Relaxed structures from a DFT study of SiH adsorbed on Ru(0001)

They can include metastable forms and reference structures, such as a clean host or a free molecule. Learned potentials proposed many of the starting structures, and made any amorphous part.

A slab (HRu64Si), relaxed in rev-vdW-DF2 with the first 32 atoms held:
66
Lattice="10.8425 0 0 -5.4212 9.3898 0 0 0 22.5" pbc="T T F"
Ru 0 1.565 6
Ru 2.711 1.565 6
Ru 5.421 1.565 6
Ru 8.132 1.565 6
Ru -1.355 3.912 6
Ru 1.355 3.912 6
Ru 4.066 3.912 6
Ru 6.777 3.912 6
Ru -2.711 6.26 6
Ru 0 6.26 6
Ru 2.711 6.26 6
Ru 5.421 6.26 6
Ru -4.066 8.607 6
Ru -1.355 8.607 6
Ru 1.355 8.607 6
Ru 4.066 8.607 6
Ru 1.355 0.783 8.138
Ru 4.066 0.783 8.138
Ru 6.777 0.783 8.138
Ru 9.487 0.783 8.138
Ru 0 3.13 8.138
Ru 2.711 3.13 8.138
Ru 5.421 3.13 8.138
Ru 8.132 3.13 8.138
Ru -1.355 5.477 8.138
Ru 1.355 5.477 8.138
Ru 4.066 5.477 8.138
Ru 6.777 5.477 8.138
Ru -2.711 7.825 8.138
Ru 0 7.825 8.138
Ru 2.711 7.825 8.138
Ru 5.421 7.825 8.138
Ru 0.009 1.563 10.271
Ru 2.717 1.564 10.258
Ru 5.427 1.561 10.276
Ru 8.139 1.569 10.261
Ru -1.34 3.912 10.277
Ru 1.352 3.914 10.276
Ru 4.07 3.907 10.258
Ru 6.787 3.908 10.26
Ru 0.008 6.247 10.277
Ru -2.703 6.256 10.268
Ru 2.717 6.253 10.271
Ru 5.428 6.255 10.269
Ru -4.058 8.605 10.269
Ru -1.346 8.601 10.26
Ru 1.356 8.599 10.261
Ru 4.071 8.605 10.268
Ru 1.366 0.782 12.333
Ru 9.483 0.781 12.332
Ru 0.003 3.117 12.335
Ru 2.703 3.134 12.333
Ru 8.15 3.136 12.334
Ru -1.357 5.479 12.333
Ru 1.368 5.481 12.335
Ru 4.072 5.468 12.333
Ru 6.778 5.472 12.332
Ru -2.705 7.826 12.332
Ru 0.004 7.807 12.334
Ru 2.71 7.829 12.332
Ru 5.422 7.824 12.328
Ru 3.996 0.738 12.376
Ru 6.855 0.737 12.371
Ru 5.425 3.212 12.376
Si 5.43 1.559 14.089
H 5.439 1.552 15.59

A slab (HRu64Si), relaxed in rev-vdW-DF2 with the first 32 atoms held:
66
Lattice="10.8425 0 0 -5.4212 9.3898 0 0 0 22.5" pbc="T T F"
Ru 0 1.565 6
Ru 2.711 1.565 6
Ru 5.421 1.565 6
Ru 8.132 1.565 6
Ru -1.355 3.912 6
Ru 1.355 3.912 6
Ru 4.066 3.912 6
Ru 6.777 3.912 6
Ru -2.711 6.26 6
Ru 0 6.26 6
Ru 2.711 6.26 6
Ru 5.421 6.26 6
Ru -4.066 8.607 6
Ru -1.355 8.607 6
Ru 1.355 8.607 6
Ru 4.066 8.607 6
Ru 1.355 0.783 8.138
Ru 4.066 0.783 8.138
Ru 6.777 0.783 8.138
Ru 9.487 0.783 8.138
Ru 0 3.13 8.138
Ru 2.711 3.13 8.138
Ru 5.421 3.13 8.138
Ru 8.132 3.13 8.138
Ru -1.355 5.477 8.138
Ru 1.355 5.477 8.138
Ru 4.066 5.477 8.138
Ru 6.777 5.477 8.138
Ru -2.711 7.825 8.138
Ru 0 7.825 8.138
Ru 2.711 7.825 8.138
Ru 5.421 7.825 8.138
Ru 1.371 3.915 10.241
Ru 6.772 3.915 10.238
Ru 4.071 8.592 10.241
Ru 0.003 1.563 10.265
Ru 2.719 1.564 10.272
Ru 5.427 1.563 10.273
Ru 8.139 1.561 10.267
Ru -1.348 3.909 10.266
Ru 4.073 3.908 10.275
Ru -2.706 6.256 10.273
Ru 0.008 6.255 10.272
Ru 2.717 6.256 10.272
Ru 5.429 6.256 10.275
Ru -4.061 8.601 10.272
Ru -1.35 8.604 10.268
Ru 1.363 8.603 10.273
Ru 1.368 0.775 12.337
Ru 4.067 0.783 12.333
Ru 6.77 0.776 12.34
Ru 2.713 3.124 12.329
Ru 5.422 3.123 12.329
Ru -1.353 5.487 12.34
Ru 1.357 5.48 12.329
Ru 4.068 5.476 12.332
Ru 6.784 5.481 12.329
Ru -2.711 7.824 12.333
Ru 0.001 7.824 12.331
Ru 2.709 7.822 12.329
Ru 5.428 7.826 12.329
Ru 9.494 0.751 12.373
Ru 0.031 3.14 12.373
Ru 8.107 3.145 12.37
Si 9.485 2.348 14.144
H 9.484 2.349 15.644
